Relaxed structures from a DFT study of NH3 adsorbed on bare Nb(110)

They can include metastable forms and reference structures, such as a clean host or a free molecule. Learned potentials proposed many of the starting structures, and made any amorphous part.

A slab (H3NNb64), relaxed in r2SCAN+rVV10 with the first 32 atoms held:
68
Lattice="11.4108 0 0 -3.8036 10.7582 0 0 0 24" pbc="T T F"
Nb 0.951 1.345 5
Nb 3.804 1.345 5
Nb 6.656 1.345 5
Nb 9.509 1.345 5
Nb 0 4.034 5
Nb 2.853 4.034 5
Nb 5.705 4.034 5
Nb 8.558 4.034 5
Nb -0.951 6.724 5
Nb 1.902 6.724 5
Nb 4.755 6.724 5
Nb 7.607 6.724 5
Nb -1.902 9.413 5
Nb 0.951 9.413 5
Nb 3.804 9.413 5
Nb 6.656 9.413 5
Nb 0 0 7.329
Nb 2.853 0 7.329
Nb 5.705 0 7.329
Nb 8.558 0 7.329
Nb -0.951 2.689 7.329
Nb 1.902 2.689 7.329
Nb 4.755 2.689 7.329
Nb 7.607 2.689 7.329
Nb -1.902 5.379 7.329
Nb 0.951 5.379 7.329
Nb 3.804 5.379 7.329
Nb 6.656 5.379 7.329
Nb -2.853 8.069 7.329
Nb 0 8.069 7.329
Nb 2.853 8.069 7.329
Nb 5.705 8.069 7.329
Nb 0.953 1.348 9.656
Nb 3.808 1.344 9.652
Nb 9.508 1.346 9.661
Nb 6.653 1.352 9.665
Nb -0.002 4.038 9.651
Nb 2.855 4.037 9.673
Nb 5.693 4.043 9.674
Nb 8.55 4.036 9.665
Nb -0.943 6.723 9.664
Nb 1.914 6.715 9.675
Nb 4.753 6.721 9.673
Nb 7.609 6.72 9.652
Nb -1.901 9.413 9.661
Nb 0.955 9.406 9.665
Nb 3.8 9.414 9.651
Nb 6.654 9.41 9.656
Nb -0.001 0.001 11.886
Nb 2.857 0.001 11.895
Nb -0.95 2.695 11.896
Nb 1.914 2.706 11.857
Nb 4.764 2.682 11.881
Nb 7.634 2.671 11.911
Nb -1.901 5.379 11.9
Nb 0.94 5.387 11.881
Nb 6.667 5.373 11.882
Nb -2.852 8.064 11.895
Nb -0.028 8.088 11.911
Nb 2.842 8.076 11.882
Nb 5.694 8.052 11.856
Nb 1.903 10.757 11.9
Nb 4.75 10.756 11.896
Nb 3.805 5.378 12.143
N 3.801 5.382 14.473
H 4.549 4.787 14.819
H 2.925 5.027 14.846
H 3.95 6.317 14.844

A slab (H3NNb64), relaxed in r2SCAN+rVV10 with the first 32 atoms held:
68
Lattice="11.4108 0 0 -3.8036 10.7582 0 0 0 24" pbc="T T F"
Nb 0.951 1.345 5
Nb 3.804 1.345 5
Nb 6.656 1.345 5
Nb 9.509 1.345 5
Nb 0 4.034 5
Nb 2.853 4.034 5
Nb 5.705 4.034 5
Nb 8.558 4.034 5
Nb -0.951 6.724 5
Nb 1.902 6.724 5
Nb 4.755 6.724 5
Nb 7.607 6.724 5
Nb -1.902 9.413 5
Nb 0.951 9.413 5
Nb 3.804 9.413 5
Nb 6.656 9.413 5
Nb 0 0 7.329
Nb 2.853 0 7.329
Nb 5.705 0 7.329
Nb 8.558 0 7.329
Nb -0.951 2.689 7.329
Nb 1.902 2.689 7.329
Nb 4.755 2.689 7.329
Nb 7.607 2.689 7.329
Nb -1.902 5.379 7.329
Nb 0.951 5.379 7.329
Nb 3.804 5.379 7.329
Nb 6.656 5.379 7.329
Nb -2.853 8.069 7.329
Nb 0 8.069 7.329
Nb 2.853 8.069 7.329
Nb 5.705 8.069 7.329
Nb 0.953 1.348 9.656
Nb 3.808 1.344 9.652
Nb 9.508 1.345 9.66
Nb 6.652 1.352 9.664
Nb -0.002 4.038 9.652
Nb 2.855 4.036 9.673
Nb 5.694 4.042 9.674
Nb 8.549 4.036 9.664
Nb -0.943 6.723 9.665
Nb 1.915 6.714 9.674
Nb 4.753 6.721 9.672
Nb 7.608 6.72 9.651
Nb -1.901 9.412 9.661
Nb 0.955 9.406 9.665
Nb 3.8 9.414 9.652
Nb 6.654 9.41 9.655
Nb 0 0 11.886
Nb 2.857 0.002 11.896
Nb 5.705 0 11.9
Nb -0.953 2.695 11.895
Nb 1.913 2.706 11.855
Nb 4.766 2.681 11.882
Nb 7.635 2.67 11.91
Nb -1.903 5.38 11.9
Nb 0.94 5.385 11.881
Nb 6.666 5.371 11.881
Nb -0.027 8.087 11.911
Nb 2.843 8.075 11.88
Nb 5.694 8.052 11.857
Nb 8.557 8.064 11.896
Nb 4.75 10.756 11.896
Nb 3.804 5.379 12.142
N 3.796 5.382 14.473
H 3.672 4.446 14.848
H 4.662 5.764 14.845
H 3.032 5.959 14.816

A slab (H3NNb64), relaxed in rev-vdW-DF2 with the first 32 atoms held:
68
Lattice="11.4062 0 0 -3.8021 10.7539 0 0 0 23.9904" pbc="T T F"
Nb 0.951 1.345 4.998
Nb 3.803 1.345 4.998
Nb 6.653 1.345 4.998
Nb 9.505 1.345 4.998
Nb 0 4.032 4.998
Nb 2.852 4.032 4.998
Nb 5.703 4.032 4.998
Nb 8.555 4.032 4.998
Nb -0.951 6.721 4.998
Nb 1.901 6.721 4.998
Nb 4.753 6.721 4.998
Nb 7.604 6.721 4.998
Nb -1.901 9.409 4.998
Nb 0.951 9.409 4.998
Nb 3.803 9.409 4.998
Nb 6.653 9.409 4.998
Nb 0 0 7.326
Nb 2.852 0 7.326
Nb 5.703 0 7.326
Nb 8.555 0 7.326
Nb -0.951 2.688 7.326
Nb 1.901 2.688 7.326
Nb 4.753 2.688 7.326
Nb 7.604 2.688 7.326
Nb -1.901 5.377 7.326
Nb 0.951 5.377 7.326
Nb 3.803 5.377 7.326
Nb 6.653 5.377 7.326
Nb -2.852 8.066 7.326
Nb 0 8.066 7.326
Nb 2.852 8.066 7.326
Nb 5.703 8.066 7.326
Nb 0.952 1.346 9.661
Nb 3.806 1.344 9.659
Nb 9.502 1.346 9.666
Nb 6.65 1.352 9.669
Nb -0.001 4.036 9.658
Nb 2.853 4.034 9.673
Nb 5.689 4.043 9.677
Nb 8.546 4.034 9.669
Nb -0.942 6.72 9.668
Nb 1.915 6.711 9.678
Nb 4.752 6.719 9.673
Nb 7.605 6.718 9.659
Nb -1.898 9.408 9.666
Nb 0.955 9.402 9.669
Nb 3.798 9.409 9.659
Nb 6.652 9.408 9.661
Nb -0.001 0.001 11.892
Nb 2.855 0 11.901
Nb 5.703 -0.001 11.903
Nb 8.551 -0.001 11.901
Nb -0.951 2.692 11.902
Nb 1.911 2.703 11.871
Nb 4.759 2.681 11.892
Nb 7.619 2.678 11.915
Nb -1.9 5.377 11.903
Nb 0.942 5.381 11.892
Nb 6.662 5.373 11.893
Nb -2.85 8.062 11.901
Nb -0.016 8.076 11.915
Nb 2.846 8.072 11.894
Nb 5.693 8.052 11.87
Nb 3.804 5.376 12.116
N 3.806 5.377 14.462
H 4.53 4.739 14.81
H 2.904 5.064 14.839
H 4.005 6.312 14.835

A slab (H3NNb64), relaxed in vdW-DF2 with the first 32 atoms held:
68
Lattice="11.7131 0 0 -3.9044 11.0433 0 0 0 24.636" pbc="T T F"
Nb 0.976 1.381 5.133
Nb 3.905 1.381 5.133
Nb 6.832 1.381 5.133
Nb 9.761 1.381 5.133
Nb 0 4.141 5.133
Nb 2.929 4.141 5.133
Nb 5.856 4.141 5.133
Nb 8.785 4.141 5.133
Nb -0.976 6.902 5.133
Nb 1.952 6.902 5.133
Nb 4.881 6.902 5.133
Nb 7.809 6.902 5.133
Nb -1.952 9.662 5.133
Nb 0.976 9.662 5.133
Nb 3.905 9.662 5.133
Nb 6.832 9.662 5.133
Nb 0 0 7.523
Nb 2.929 0 7.523
Nb 5.856 0 7.523
Nb 8.785 0 7.523
Nb -0.976 2.76 7.523
Nb 1.952 2.76 7.523
Nb 4.881 2.76 7.523
Nb 7.809 2.76 7.523
Nb -1.952 5.521 7.523
Nb 0.976 5.521 7.523
Nb 3.905 5.521 7.523
Nb 6.832 5.521 7.523
Nb -2.929 8.283 7.523
Nb 0 8.283 7.523
Nb 2.929 8.283 7.523
Nb 5.856 8.283 7.523
Nb 0.977 1.382 9.917
Nb 3.907 1.38 9.914
Nb 6.828 1.388 9.925
Nb 9.758 1.382 9.922
Nb -0.001 4.144 9.913
Nb 2.931 4.144 9.93
Nb 8.776 4.143 9.925
Nb 5.842 4.152 9.931
Nb -0.968 6.9 9.924
Nb 1.967 6.892 9.931
Nb 4.879 6.899 9.93
Nb 7.81 6.899 9.914
Nb -1.95 9.661 9.922
Nb 0.98 9.655 9.925
Nb 3.901 9.663 9.913
Nb 6.831 9.662 9.916
Nb -0.001 0.001 12.199
Nb 5.857 0 12.211
Nb 8.78 0 12.209
Nb 7.827 2.749 12.222
Nb -0.978 2.765 12.209
Nb 1.962 2.776 12.178
Nb 4.885 2.755 12.195
Nb -1.952 5.522 12.211
Nb 0.97 5.524 12.195
Nb 6.838 5.518 12.197
Nb -2.926 8.278 12.208
Nb -0.019 8.296 12.221
Nb 2.924 8.286 12.197
Nb 5.846 8.269 12.176
Nb -0.972 11.042 12.209
Nb 3.906 5.52 12.439
N 3.901 5.521 14.867
H 4.588 4.856 15.226
H 2.99 5.253 15.242
H 4.137 6.44 15.243

A slab (H3NNb64), relaxed in RPBE with the first 32 atoms held:
68
Lattice="11.5317 0 0 -3.8439 10.8722 0 0 0 24.2544" pbc="T T F"
Nb 0.961 1.359 5.053
Nb 3.844 1.359 5.053
Nb 6.727 1.359 5.053
Nb 9.61 1.359 5.053
Nb 0 4.077 5.053
Nb 2.883 4.077 5.053
Nb 5.766 4.077 5.053
Nb 8.649 4.077 5.053
Nb -0.961 6.795 5.053
Nb 1.922 6.795 5.053
Nb 4.805 6.795 5.053
Nb 7.688 6.795 5.053
Nb -1.922 9.513 5.053
Nb 0.961 9.513 5.053
Nb 3.844 9.513 5.053
Nb 6.727 9.513 5.053
Nb 0 0 7.407
Nb 2.883 0 7.407
Nb 5.766 0 7.407
Nb 8.649 0 7.407
Nb -0.961 2.717 7.407
Nb 1.922 2.717 7.407
Nb 4.805 2.717 7.407
Nb 7.688 2.717 7.407
Nb -1.922 5.436 7.407
Nb 0.961 5.436 7.407
Nb 3.844 5.436 7.407
Nb 6.727 5.436 7.407
Nb -2.883 8.155 7.407
Nb 0 8.155 7.407
Nb 2.883 8.155 7.407
Nb 5.766 8.155 7.407
Nb 0.962 1.361 9.761
Nb 3.847 1.359 9.759
Nb 6.723 1.366 9.771
Nb 9.608 1.36 9.767
Nb -0.001 4.08 9.758
Nb 2.885 4.079 9.779
Nb 5.753 4.086 9.779
Nb 8.641 4.078 9.77
Nb -0.953 6.794 9.77
Nb 1.936 6.785 9.779
Nb 4.803 6.793 9.779
Nb 7.689 6.792 9.759
Nb -1.92 9.512 9.767
Nb 0.965 9.506 9.771
Nb 3.841 9.513 9.759
Nb 6.725 9.511 9.761
Nb -0.001 0.001 12.003
Nb 2.887 0 12.013
Nb 5.766 -0.001 12.016
Nb 8.644 -0.001 12.014
Nb -0.962 2.723 12.013
Nb 1.932 2.732 11.98
Nb 4.811 2.712 12.001
Nb 7.71 2.703 12.026
Nb -1.921 5.436 12.016
Nb 0.954 5.439 12
Nb 6.735 5.433 12
Nb 5.756 8.14 11.981
Nb -2.881 8.15 12.013
Nb -0.022 8.17 12.025
Nb 2.877 8.159 12
Nb 3.846 5.434 12.254
N 3.852 5.429 14.652
H 4.648 4.887 15
H 3.001 5.005 15.031
H 3.932 6.375 15.033
